Relaxed structures: In0.875Ga0.125As/In0.8125Al0.0625Ga0.125As0.4375Sb0.5625 on AlSb(001)

Each layer is strained to the substrate's lattice, and an alloy is one quasirandom cell.

Bulk In0.8125Al0.0625Ga0.125As0.4375Sb0.5625, strained in its (001) plane (1 Al, 7 As, 2 Ga, 13 In and 9 Sb atoms), relaxed in r2SCAN+rVV10:
32
Lattice="8.7186 0 0 0 8.7186 0 0 0 12.679" pbc="T T T"
In 4.313 0.003 0.62
In 0.032 0.131 0.736
In 4.246 4.332 0.725
Al 0.148 4.215 0.821
Sb 6.611 4.311 2.241
As 2.126 4.206 2.33
Sb 6.505 0.034 2.351
Sb 2.204 0.115 2.438
In 2.145 6.399 3.813
Ga 2.235 2.292 3.943
In 6.593 6.493 3.96
In 6.439 2.22 4.075
As 4.193 2.228 5.466
Sb 4.315 6.533 5.535
Sb 0.12 2.279 5.568
Sb 0.07 6.436 5.664
In 4.235 0.136 7.102
In 4.247 4.262 7.129
In 0.117 0.025 7.227
Ga 0.127 4.329 7.228
Sb 6.609 4.317 8.647
As 2.118 4.332 8.687
As 2.212 0.041 8.794
Sb 6.508 0.049 8.777
In 2.225 6.515 10.199
In 2.162 2.22 10.295
In 6.467 6.485 10.389
In 6.577 2.246 10.488
As 4.313 2.208 11.838
As 0.071 2.304 11.938
As 4.28 6.493 11.855
Sb 0.062 6.433 11.983

A superlattice of the two layers (2 Al, 33 As, 6 Ga, 40 In and 15 Sb atoms), relaxed in r2SCAN:
96
Lattice="8.7186 0 0 0 8.7186 0 0 0 36.6696" pbc="T T T"
In 4.294 0.106 0.624
In 0.035 0.052 0.749
Ga 4.308 4.261 0.714
In 8.711 4.317 0.789
As 6.495 0.041 2.123
As 6.396 4.305 2.11
As 2.2 0.035 2.237
As 2.273 4.318 2.171
In 2.208 6.52 3.644
In 6.484 6.532 3.571
In 6.505 2.176 3.674
In 2.198 2.194 3.753
As 4.368 6.54 5.143
As 8.689 6.53 5.067
As 4.385 2.172 5.232
As 8.681 2.18 5.181
In 8.684 4.394 6.63
In 8.683 8.676 6.643
In 4.388 4.388 6.662
In 4.382 8.683 6.672
As 2.172 4.362 8.087
As 2.179 8.711 8.111
As 6.542 4.462 8.186
As 6.528 8.608 8.21
In 2.205 2.189 9.586
In 6.523 2.189 9.584
In 2.201 6.525 9.586
Ga 6.526 6.52 9.589
As 8.619 6.542 10.932
As 0 2.164 11.027
As 4.467 6.458 11.021
As 4.372 2.26 11.121
Ga 4.398 4.389 12.434
In 8.703 4.381 12.437
In 4.41 8.687 12.516
In 8.686 8.684 12.473
As 2.292 4.391 13.782
As 6.45 4.376 13.855
As 2.169 8.688 13.926
As 6.572 8.696 14.047
In 2.205 2.223 15.308
In 6.545 2.246 15.407
In 2.186 6.492 15.385
In 6.56 6.462 15.482
As 4.343 2.189 16.845
As 0.05 2.327 16.86
As 4.332 6.509 16.907
As 0.06 6.398 16.977
In 4.346 0.009 18.322
In 0.033 0.051 18.255
Al 0.131 4.307 18.366
In 4.268 4.326 18.389
As 2.096 4.226 19.908
Sb 6.643 4.326 19.858
Sb 6.569 0.025 19.971
Sb 2.165 0.111 20.025
In 2.14 6.401 21.407
Ga 2.203 2.301 21.514
In 6.605 6.493 21.581
In 6.47 2.225 21.669
As 4.191 2.231 23.02
Sb 4.312 6.537 23.125
Sb 0.127 2.285 23.176
Sb 0.081 6.436 23.271
In 4.234 0.147 24.675
In 4.249 4.256 24.706
In 0.12 0.027 24.818
Ga 0.13 4.333 24.825
Sb 6.612 4.315 26.235
As 2.121 4.331 26.27
As 2.217 0.044 26.372
Sb 6.506 0.051 26.355
In 2.218 6.518 27.77
In 2.155 2.219 27.87
In 6.48 6.489 27.969
In 6.589 2.241 28.071
As 4.31 2.22 29.391
As 4.279 6.489 29.404
As 0.079 2.287 29.533
Sb 0.071 6.451 29.578
In 4.299 0.004 30.817
In 4.238 4.338 30.957
In 0.048 0.135 31.057
Al 0.159 4.216 31.067
Sb 6.605 4.316 32.449
Sb 6.449 0.042 32.575
As 2.135 4.213 32.581
Sb 2.268 0.118 32.715
In 2.176 6.392 34.084
Ga 2.287 2.312 34.209
In 6.524 6.493 34.158
In 6.371 2.238 34.279
Sb 0.082 2.208 35.674
As 4.216 2.328 35.808
Sb 4.325 6.408 35.849
Sb 0.014 6.525 35.806
